Relaxed structures: Pm-3m FeCo(110) on Im-3m Cr(110)

1 cell of FeCo(110) on 1 of Cr(110), with [001] along [001]; the film is strained by +4.3% and +4.3% in the plane and −4.8% along its normal. The learned potential PET-MAD placed the film on the substrate, for up to three pairs of terminations. DFT then relaxed up to 6 Å on each side of the interface, with the rest of the substrate held and the rest of the film rigid, and the same atoms of each slab alone.

The interface (6 Co, 12 Cr and 6 Fe atoms), relaxed in r2SCAN+rVV10:
24
Lattice="2.9508 0 0 0 4.173 0 0 0 35.84" pbc="T T F"
Cr 1.475 0 7.003
Cr 0 2.087 7.003
Cr 0 0 9.089
Cr 1.475 2.087 9.089
Cr 1.475 0 11.176
Cr 0 2.087 11.176
Cr 0 0 13.257
Cr 1.475 2.087 13.257
Cr 1.476 0.001 15.338
Cr 0 2.087 15.335
Cr 0 0.002 17.387
Cr 1.476 2.088 17.43
Co 1.476 0.002 19.483
Fe 0.001 2.088 19.472
Fe 0.001 0.002 21.411
Co 1.476 2.087 21.425
Co 1.476 0.004 23.369
Fe 0.001 2.088 23.378
Fe 0.001 0.004 25.326
Co 1.476 2.091 25.326
Co 1.476 0.004 27.23
Fe 0.001 2.091 27.23
Fe 0.001 0.004 29.134
Co 1.476 2.091 29.134

The strained slab of Pm-3m FeCo(110) alone (6 Co and 6 Fe atoms), relaxed in r2SCAN+rVV10:
12
Lattice="2.9508 0 0 0 4.173 0 0 0 23.04" pbc="T T F"
Co 1.478 0.003 6.712
Fe 0.003 2.091 6.68
Co 1.478 2.08 8.595
Fe 0.003 4.167 8.565
Co 1.478 0.008 10.534
Fe 0.003 2.094 10.536
Fe 0.003 0.002 12.472
Co 1.478 2.088 12.472
Co 1.478 0.002 14.376
Fe 0.003 2.088 14.376
Fe 0.003 0.002 16.28
Co 1.478 2.088 16.28
